Relaxed structures from a DFT study of Hf(OMe)4 adsorbed on W(110), with half a layer of O in threefold hollows (2×1)

They can include metastable forms and reference structures, such as a clean host or a free molecule. Learned potentials proposed many of the starting structures, and made any amorphous part.

A slab (C4H12HfO12W64), relaxed in r2SCAN+rVV10 with the first 32 atoms held:
93
Lattice="10.9511 0 0 -3.6504 10.3248 0 0 0 32" pbc="T T F"
W 0.913 1.291 5
W 3.65 1.291 5
W 6.388 1.291 5
W 9.126 1.291 5
W 0 3.872 5
W 2.738 3.872 5
W 5.476 3.872 5
W 8.213 3.872 5
W -0.913 6.453 5
W 1.825 6.453 5
W 4.563 6.453 5
W 7.301 6.453 5
W -1.825 9.034 5
W 0.913 9.034 5
W 3.65 9.034 5
W 6.388 9.034 5
W 0 0 7.235
W 2.738 0 7.235
W 5.476 0 7.235
W 8.213 0 7.235
W -0.913 2.581 7.235
W 1.825 2.581 7.235
W 4.563 2.581 7.235
W 7.301 2.581 7.235
W -1.825 5.162 7.235
W 0.913 5.162 7.235
W 3.65 5.162 7.235
W 6.388 5.162 7.235
W -2.738 7.744 7.235
W 0 7.744 7.235
W 2.738 7.744 7.235
W 5.476 7.744 7.235
W 6.377 9.059 9.441
W 0.903 1.299 9.495
W 3.63 1.298 9.45
W 6.377 1.305 9.494
W 9.107 1.311 9.457
W -0.009 3.876 9.493
W 2.727 3.889 9.48
W 5.449 3.897 9.514
W 8.19 3.881 9.456
W -0.915 6.456 9.492
W 1.829 6.457 9.481
W 4.543 6.475 9.521
W 7.285 6.464 9.451
W -1.825 9.038 9.493
W 0.905 9.038 9.46
W 3.65 9.054 9.499
W 5.382 0.102 11.636
W 8.12 7.835 11.645
W 10.854 0.081 11.654
W 1.833 2.532 11.702
W 4.459 2.641 11.659
W 7.303 2.56 11.719
W 9.924 2.65 11.661
W 0.881 5.103 11.687
W 6.396 5.139 11.715
W 8.993 5.232 11.653
W -0.001 7.697 11.707
W 5.515 7.749 11.66
W 2.608 7.812 11.714
W -0.895 10.29 11.702
W 4.567 10.295 11.711
W 3.494 5.179 11.851
O -0.497 6.034 12.845
O 1.337 0.884 12.855
O 6.821 0.905 12.861
O 0.41 3.462 12.85
O 5.884 3.476 12.869
O -1.389 8.639 12.86
O 5.193 6.185 12.963
O 4.22 8.64 12.971
O 1.922 7.816 13.781
O 3.319 4.995 13.943
H 0.844 9.574 14.089
H 2.813 3.041 14.381
Hf 3.814 6.991 14.473
H 7.296 7.478 14.583
C 1.576 8.937 14.606
C 2.678 4.046 14.797
H 6.674 9.133 14.787
H 2.452 9.557 14.832
H 1.612 4.256 14.884
C 6.691 8.129 15.234
O 5.401 7.624 15.394
H 1.136 8.558 15.529
H 3.146 4.099 15.78
O 2.949 6.724 16.184
H 7.197 8.195 16.203
C 3.234 6.759 17.554
H 4.251 7.128 17.729
H 3.144 5.758 17.99
H 2.526 7.416 18.07

A slab (C4H12HfO12W64), relaxed in r2SCAN+rVV10 with the first 32 atoms held:
93
Lattice="10.9511 0 0 -3.6504 10.3248 0 0 0 32" pbc="T T F"
W 0.913 1.291 5
W 3.65 1.291 5
W 6.388 1.291 5
W 9.126 1.291 5
W 0 3.872 5
W 2.738 3.872 5
W 5.476 3.872 5
W 8.213 3.872 5
W -0.913 6.453 5
W 1.825 6.453 5
W 4.563 6.453 5
W 7.301 6.453 5
W -1.825 9.034 5
W 0.913 9.034 5
W 3.65 9.034 5
W 6.388 9.034 5
W 0 0 7.235
W 2.738 0 7.235
W 5.476 0 7.235
W 8.213 0 7.235
W -0.913 2.581 7.235
W 1.825 2.581 7.235
W 4.563 2.581 7.235
W 7.301 2.581 7.235
W -1.825 5.162 7.235
W 0.913 5.162 7.235
W 3.65 5.162 7.235
W 6.388 5.162 7.235
W -2.738 7.744 7.235
W 0 7.744 7.235
W 2.738 7.744 7.235
W 5.476 7.744 7.235
W 1.807 6.461 9.443
W 0.903 9.061 9.434
W 0.9 1.302 9.496
W 3.63 1.312 9.454
W 6.378 1.301 9.493
W 9.106 1.297 9.455
W -0.028 3.895 9.513
W 2.714 3.881 9.456
W 5.467 3.877 9.493
W 8.204 3.89 9.483
W -0.935 6.473 9.526
W 4.559 6.457 9.483
W 7.309 6.457 9.491
W -1.83 9.05 9.503
W 3.645 9.043 9.486
W 6.386 9.037 9.465
W 5.381 0.09 11.648
W 3.517 5.238 11.649
W 0.051 7.754 11.641
W 2.642 7.833 11.63
W 10.858 0.09 11.651
W 7.308 2.539 11.706
W 1.826 2.558 11.72
W 9.934 2.64 11.66
W 4.448 2.653 11.659
W 0.925 5.138 11.708
W 6.361 5.112 11.691
W 5.448 7.7 11.677
W -0.903 10.303 11.702
W 4.583 10.292 11.705
W 8.06 7.801 11.77
W 8.976 5.175 11.883
O 5.878 3.463 12.85
O 4.983 6.04 12.846
O 4.069 8.637 12.849
O 1.342 0.897 12.864
O 6.811 0.889 12.854
O 0.411 3.48 12.869
O -1.228 8.659 12.934
O -0.25 6.203 12.972
O 8.836 5.043 13.944
O 7.657 7.786 13.941
H 8.193 3.132 14.398
Hf -1.45 7.055 14.542
H 6.279 9.209 14.54
H 5.695 7.526 14.593
H 0.878 9.721 14.568
C 8.109 4.151 14.79
H 7.053 4.426 14.831
C 6.556 8.174 14.766
H 2.05 8.433 14.925
O 0.08 7.964 15.301
C 1.115 8.897 15.26
H 8.539 4.203 15.789
H 6.86 8.09 15.81
O -2.086 6.589 16.312
H 1.28 9.331 16.252
C -1.753 6.771 17.66
H -0.803 7.309 17.754
H -1.659 5.802 18.162
H -2.533 7.344 18.171

A slab (C4H12HfO12W64), relaxed in r2SCAN+rVV10 with the first 32 atoms held:
93
Lattice="10.9511 0 0 -3.6504 10.3248 0 0 0 32" pbc="T T F"
W 0.913 1.291 5
W 3.65 1.291 5
W 6.388 1.291 5
W 9.126 1.291 5
W 0 3.872 5
W 2.738 3.872 5
W 5.476 3.872 5
W 8.213 3.872 5
W -0.913 6.453 5
W 1.825 6.453 5
W 4.563 6.453 5
W 7.301 6.453 5
W -1.825 9.034 5
W 0.913 9.034 5
W 3.65 9.034 5
W 6.388 9.034 5
W 0 0 7.235
W 2.738 0 7.235
W 5.476 0 7.235
W 8.213 0 7.235
W -0.913 2.581 7.235
W 1.825 2.581 7.235
W 4.563 2.581 7.235
W 7.301 2.581 7.235
W -1.825 5.162 7.235
W 0.913 5.162 7.235
W 3.65 5.162 7.235
W 6.388 5.162 7.235
W -2.738 7.744 7.235
W 0 7.744 7.235
W 2.738 7.744 7.235
W 5.476 7.744 7.235
W 9.114 1.312 9.447
W 2.722 3.848 9.441
W 0.903 1.29 9.497
W 3.638 1.3 9.474
W 6.371 1.312 9.511
W -0.004 3.876 9.49
W 5.47 3.88 9.508
W 8.193 3.891 9.465
W -0.922 6.461 9.499
W 1.808 6.479 9.455
W 4.567 6.494 9.456
W 7.283 6.469 9.461
W -1.83 9.038 9.496
W 0.918 9.035 9.48
W 3.647 9.05 9.508
W 6.372 9.05 9.459
W 3.554 5.274 11.482
W 9.944 2.676 11.648
W 5.379 0.075 11.658
W 10.864 0.089 11.652
W 7.308 2.567 11.713
W 0.923 5.126 11.691
W 6.37 5.132 11.736
W 9.022 5.243 11.665
W -0.002 7.699 11.707
W 5.457 7.699 11.707
W 8.087 7.823 11.669
W -0.9 10.284 11.706
W 4.585 10.305 11.694
W 1.856 2.554 11.757
W 4.473 2.631 11.775
W 2.622 7.749 11.877
O 1.341 0.871 12.88
O 6.83 0.904 12.858
O 0.407 3.47 12.859
O 5.946 3.493 12.922
O 4.923 5.976 12.945
O -0.474 6.05 12.864
O -1.398 8.623 12.855
O 4.196 8.752 12.898
O 3.314 3.057 13.613
O 2.508 7.148 13.937
Hf 3.183 5.197 14.35
H 3.185 1.156 14.473
C 3.54 2.155 14.73
H 2.776 8.998 14.835
H 4.608 2.131 14.955
C 2.197 8.084 14.978
H 1.127 8.309 14.95
H -0.378 5.167 15.319
H 6.527 4.688 15.354
O 1.635 4.771 15.357
H 6.229 6.437 15.354
H 2.98 2.526 15.591
H 0.069 3.471 15.576
O 4.569 5.247 15.678
C 0.339 4.504 15.812
C 5.948 5.489 15.825
H 2.447 7.645 15.947
H 0.287 4.651 16.895
H 6.2 5.533 16.887

A slab (C4H12HfO12W64), relaxed in r2SCAN+rVV10 with the first 32 atoms held:
93
Lattice="10.9511 0 0 -3.6504 10.3248 0 0 0 32" pbc="T T F"
W 0.913 1.291 5
W 3.65 1.291 5
W 6.388 1.291 5
W 9.126 1.291 5
W 0 3.872 5
W 2.738 3.872 5
W 5.476 3.872 5
W 8.213 3.872 5
W -0.913 6.453 5
W 1.825 6.453 5
W 4.563 6.453 5
W 7.301 6.453 5
W -1.825 9.034 5
W 0.913 9.034 5
W 3.65 9.034 5
W 6.388 9.034 5
W 0 0 7.235
W 2.738 0 7.235
W 5.476 0 7.235
W 8.213 0 7.235
W -0.913 2.581 7.235
W 1.825 2.581 7.235
W 4.563 2.581 7.235
W 7.301 2.581 7.235
W -1.825 5.162 7.235
W 0.913 5.162 7.235
W 3.65 5.162 7.235
W 6.388 5.162 7.235
W -2.738 7.744 7.235
W 0 7.744 7.235
W 2.738 7.744 7.235
W 5.476 7.744 7.235
W 6.372 9.057 9.444
W 0.9 1.3 9.491
W 3.629 1.292 9.451
W 6.374 1.302 9.503
W 9.101 1.306 9.457
W -0.017 3.884 9.495
W 2.728 3.888 9.475
W 5.454 3.893 9.512
W 8.184 3.884 9.46
W -0.917 6.463 9.494
W 1.831 6.453 9.474
W 4.565 6.457 9.52
W 7.286 6.467 9.458
W -1.831 9.045 9.49
W 0.9 9.043 9.459
W 3.641 9.046 9.498
W 4.437 2.622 11.631
W 8.134 7.861 11.629
W 5.378 0.074 11.668
W 10.847 0.085 11.658
W 1.817 2.528 11.692
W 7.289 2.57 11.715
W 9.916 2.653 11.657
W 0.915 5.112 11.695
W 6.471 5.212 11.75
W 9.041 5.237 11.651
W 0.031 7.71 11.708
W 2.654 7.81 11.652
W 5.503 7.753 11.692
W -0.893 10.292 11.71
W 4.569 10.312 11.711
W 3.496 5.165 11.85
O 0.401 3.455 12.846
O 1.331 0.888 12.858
O 6.812 0.914 12.866
O 5.85 3.486 12.916
O -0.459 6.048 12.859
O 5.091 6.169 12.932
O -1.376 8.644 12.855
O 4.095 8.659 12.855
O 3.48 4.702 13.953
O 7.356 5.271 13.954
H -1.934 6.428 14.45
H 7.481 7.331 14.35
H 2.368 3.033 14.533
H 1.557 4.604 14.715
Hf 5.442 4.808 14.706
C 7.948 6.382 14.652
C 2.511 4.084 14.803
H 5.987 1.351 15.19
H 4.608 8.137 15.401
H 7.795 6.257 15.727
O 5.508 3.255 15.818
H 2.862 4.142 15.837
O 5.212 6.243 15.951
C 5.611 1.881 16.071
H 4.63 1.473 16.337
C 5.021 7.596 16.259
H 5.975 8.058 16.536
H 6.293 1.705 16.907
H 4.335 7.696 17.105

A slab (C4H12HfO12W64), relaxed in rev-vdW-DF2 with the first 32 atoms held:
93
Lattice="10.9873 0 0 -3.6624 10.3589 0 0 0 32.1056" pbc="T T F"
W 0.916 1.295 5.017
W 3.662 1.295 5.017
W 6.409 1.295 5.017
W 9.156 1.295 5.017
W 0 3.885 5.017
W 2.747 3.885 5.017
W 5.494 3.885 5.017
W 8.24 3.885 5.017
W -0.916 6.474 5.017
W 1.831 6.474 5.017
W 4.578 6.474 5.017
W 7.325 6.474 5.017
W -1.831 9.064 5.017
W 0.916 9.064 5.017
W 3.662 9.064 5.017
W 6.409 9.064 5.017
W 0 0 7.259
W 2.747 0 7.259
W 5.494 0 7.259
W 8.24 0 7.259
W -0.916 2.59 7.259
W 1.831 2.59 7.259
W 4.578 2.59 7.259
W 7.325 2.59 7.259
W -1.831 5.179 7.259
W 0.916 5.179 7.259
W 3.662 5.179 7.259
W 6.409 5.179 7.259
W -2.747 7.77 7.259
W 0 7.77 7.259
W 2.747 7.77 7.259
W 5.494 7.77 7.259
W 0.906 1.306 9.521
W 3.642 1.302 9.483
W 6.396 1.306 9.525
W 9.134 1.317 9.482
W -0.01 3.89 9.522
W 2.737 3.905 9.512
W 5.465 3.908 9.541
W 8.214 3.895 9.484
W -0.921 6.477 9.511
W 1.839 6.48 9.52
W 7.305 6.483 9.472
W -1.837 9.072 9.515
W 0.915 9.068 9.495
W 3.656 9.077 9.534
W 6.399 9.094 9.462
W 4.553 6.492 9.556
W 5.398 0.096 11.689
W 10.888 0.099 11.684
W 1.832 2.551 11.739
W 4.47 2.652 11.695
W 9.952 2.669 11.696
W 0.882 5.133 11.724
W 6.414 5.159 11.741
W 9.017 5.261 11.687
W -0.033 7.726 11.706
W 5.54 7.785 11.672
W 8.141 7.866 11.666
W -0.899 10.329 11.737
W 4.583 10.342 11.735
W 7.32 2.571 11.752
W 2.591 7.826 11.821
W 3.501 5.196 11.925
O 1.344 0.894 12.9
O 6.844 0.904 12.91
O 0.406 3.477 12.896
O 5.911 3.495 12.914
O -0.497 6.062 12.892
O -1.41 8.667 12.892
O 5.253 6.234 13.019
O 4.262 8.695 12.973
O 3.374 5.056 13.99
O 2.204 7.828 14.007
H 2.808 3.109 14.446
Hf 4.052 7.082 14.605
H 0.761 9.197 14.617
H 6.39 9.787 14.633
H 0.241 7.478 14.656
C 2.679 4.132 14.839
C 1.08 8.165 14.837
H 1.604 4.364 14.878
H 7.561 8.506 15.076
O 5.568 8.027 15.363
C 6.6 8.973 15.357
H 3.109 4.205 15.846
H 1.389 8.084 15.888
O 3.433 6.579 16.381
H 6.712 9.429 16.356
C 3.76 6.757 17.737
H 4.707 7.315 17.841
H 3.869 5.779 18.237
H 2.962 7.317 18.255

A slab (C4H12HfO12W64), relaxed in vdW-DF2 with the first 32 atoms held:
93
Lattice="11.2424 0 0 -3.7475 10.5994 0 0 0 32.8512" pbc="T T F"
W 0.937 1.325 5.133
W 3.747 1.325 5.133
W 6.558 1.325 5.133
W 9.369 1.325 5.133
W 0 3.975 5.133
W 2.811 3.975 5.133
W 5.622 3.975 5.133
W 8.431 3.975 5.133
W -0.937 6.625 5.133
W 1.873 6.625 5.133
W 4.684 6.625 5.133
W 7.495 6.625 5.133
W -1.874 9.274 5.133
W 0.937 9.274 5.133
W 3.747 9.274 5.133
W 6.558 9.274 5.133
W 0 0 7.427
W 2.811 0 7.427
W 5.622 0 7.427
W 8.431 0 7.427
W -0.937 2.65 7.427
W 1.873 2.65 7.427
W 4.684 2.65 7.427
W 7.495 2.65 7.427
W -1.874 5.299 7.427
W 0.937 5.299 7.427
W 3.747 5.299 7.427
W 6.558 5.299 7.427
W -2.811 7.95 7.427
W 0 7.95 7.427
W 2.811 7.95 7.427
W 5.622 7.95 7.427
W 0.929 1.337 9.743
W 3.728 1.331 9.706
W 9.345 1.349 9.702
W -0.009 3.981 9.744
W 2.801 3.995 9.733
W 8.403 3.986 9.706
W -0.942 6.629 9.733
W 1.886 6.633 9.746
W 7.475 6.634 9.692
W -1.878 9.284 9.739
W 0.937 9.279 9.716
W 6.549 9.305 9.679
W 6.547 1.335 9.752
W 5.591 4.001 9.768
W 4.662 6.642 9.79
W 3.742 9.287 9.764
W 5.694 7.964 11.942
W 8.329 8.054 11.936
W 5.517 0.088 11.968
W 11.135 0.106 11.95
W 1.888 2.596 12.013
W 7.503 2.624 12.029
W 4.562 2.713 11.968
W 10.171 2.73 11.969
W 0.919 5.238 11.996
W 6.576 5.278 12.027
W 9.21 5.386 11.957
W -0.015 7.896 11.981
W -0.899 10.56 12.016
W 4.712 10.579 12.01
W 2.635 8.007 12.102
W 3.554 5.294 12.221
O 1.377 0.902 13.178
O 7.008 0.915 13.189
O 0.414 3.54 13.176
O 6.051 3.57 13.196
O -0.507 6.184 13.164
O -1.43 8.857 13.178
O 4.37 8.884 13.245
O 5.398 6.405 13.335
O 3.456 5.207 14.328
O 2.362 8.005 14.431
H 2.929 3.257 14.87
Hf 4.253 7.259 14.995
H 0.531 8.833 15.01
C 2.747 4.279 15.209
H 1.674 4.477 15.189
H 0.615 7.06 15.157
H 6.499 10.181 15.181
C 1.169 7.991 15.283
H 7.716 8.91 15.453
O 5.743 8.318 15.713
C 6.758 9.312 15.799
H 3.133 4.419 16.216
H 1.488 8.091 16.32
O 3.742 6.647 16.803
H 6.868 9.644 16.836
C 4.089 6.877 18.172
H 4.992 7.491 18.24
H 4.266 5.921 18.672
H 3.268 7.39 18.682
